Relaxed structures from a DFT study of a free-standing (111) film of 5 cation layers cut from cubic P-43m ZrO2; at -1.5% biaxial strain, bare

They can include metastable forms, forms that only their symmetry keeps from distorting, and reference structures, such as a clean host or a free molecule. Many lattices were held, and may come from another functional. Learned potentials proposed many of the starting structures, and made any amorphous part.

A bulk crystal (ZrO2), relaxed in r2SCAN+rVV10 with the lattice of the film's plane held:
{"group": "R3m", "cell": {"a": 7.11, "c": 9.015}, "sites": [["O", "3a", 0, 0, 0.2769], ["O", "3a", 0, 0, 0.7682], ["O", "9b", 0.0276, 0.5138, 0.7454], ["O", "9b", 0.0323, 0.5161, 0.2402], ["Zr", "3a", 0, 0, 0.9944], ["Zr", "9b", 0.0013, 0.5006, 0.0013]]}

A film (40 O and 20 Zr atoms), relaxed in r2SCAN+rVV10:
60
Lattice="7.1096 0 0 3.5548 6.1571 0 0 0 27.8" pbc="T T F"
O 3.786 0.191 7.02
O 2.009 3.27 7.02
O 7.132 0.056 7.187
O 5.355 3.134 7.187
Zr 1.906 1.129 7.94
Zr 5.417 1.119 7.886
Zr 3.64 4.198 7.886
Zr 7.238 4.208 7.94
O 7.369 2.241 8.58
O 5.592 5.319 8.579
O 3.537 2.092 8.784
O 8.869 5.171 8.784
O 5.561 1.205 9.998
O 3.784 4.283 9.998
O 1.726 1.035 10.218
O 7.058 4.114 10.218
Zr 3.633 2.14 10.865
Zr 7.191 2.138 10.891
Zr 5.414 5.217 10.891
Zr 8.966 5.218 10.865
O 3.772 0.167 11.513
O 1.995 3.246 11.513
O 7.036 0.002 11.768
O 5.259 3.08 11.768
O 7.311 2.211 13.005
O 5.534 5.29 13.005
O 3.443 2.03 13.27
O 8.775 5.108 13.27
Zr 3.592 0.064 13.93
Zr 7.139 0.06 13.87
Zr 1.814 3.142 13.93
Zr 5.362 3.138 13.87
O 5.51 1.171 14.53
O 3.733 4.249 14.53
O 1.642 0.989 14.796
O 6.974 4.068 14.796
O 3.693 0.12 16.033
O 1.916 3.198 16.033
O 5.18 3.032 16.287
O 10.512 6.11 16.287
Zr 1.762 1.059 16.91
Zr 5.319 1.059 16.935
Zr 3.541 4.138 16.935
Zr 7.094 4.138 16.91
O 7.227 2.163 17.582
O 5.45 5.241 17.582
O 3.39 1.996 17.802
O 8.723 5.074 17.802
O 5.414 1.109 19.015
O 3.637 4.187 19.015
O 1.583 0.957 19.221
O 6.915 4.035 19.221
Zr 3.534 2.08 19.914
Zr 7.047 2.065 19.86
Zr 5.27 5.144 19.86
Zr 8.867 5.158 19.914
O 3.597 0.064 20.613
O 1.82 3.143 20.613
O 5.163 3.012 20.78
O 10.495 6.09 20.78

A film (40 O and 20 Zr atoms), relaxed in r2SCAN+rVV10 with its symmetry held:
60
Lattice="7.1096 0 0 3.5548 6.1571 0 0 0 27.7" pbc="T T F"
O 3.555 0.134 7.016
O 1.894 3.011 7.016
O 5.216 3.011 7.016
O 0 0 7.159
Zr 1.797 1.037 7.852
Zr 5.313 1.037 7.852
Zr 3.555 4.083 7.852
Zr 7.11 4.105 7.886
O 7.11 2.186 8.583
O 5.448 5.064 8.583
O 8.771 5.064 8.583
O 3.555 2.052 8.75
O 1.634 0.943 9.991
O 5.476 0.943 9.991
O 3.555 4.271 9.991
O 7.11 4.105 10.22
Zr 3.555 2.052 10.8
Zr 7.11 2.053 10.816
Zr 5.333 5.13 10.816
Zr 8.886 5.13 10.816
O 3.555 0.142 11.523
O 1.901 3.007 11.523
O 5.209 3.007 11.523
O 0 0 11.718
O 7.11 2.241 12.986
O 5.496 5.037 12.986
O 8.724 5.037 12.986
O 3.555 2.052 13.271
Zr 0 0 13.782
Zr 5.333 3.079 13.824
Zr 8.886 3.079 13.824
Zr 7.11 6.156 13.824
O 1.644 0.949 14.519
O 5.466 0.949 14.519
O 3.555 4.259 14.519
O 7.11 4.105 14.739
O 3.555 0.175 15.988
O 1.929 2.991 15.988
O 5.18 2.991 15.988
O 0 0 16.275
Zr 1.784 1.03 16.819
Zr 5.326 1.03 16.819
Zr 3.555 4.097 16.819
Zr 7.11 4.105 16.813
O 7.11 2.194 17.538
O 5.455 5.06 17.538
O 8.764 5.06 17.538
O 3.555 2.052 17.728
O 1.643 0.949 18.943
O 5.467 0.949 18.943
O 3.555 4.26 18.943
O 7.11 4.105 19.191
Zr 7.11 2.03 19.75
Zr 3.555 2.052 19.817
Zr 5.313 5.142 19.75
Zr 8.906 5.142 19.75
O 3.555 0.105 20.54
O 1.868 3.026 20.54
O 5.242 3.026 20.54
O 0 0 20.684
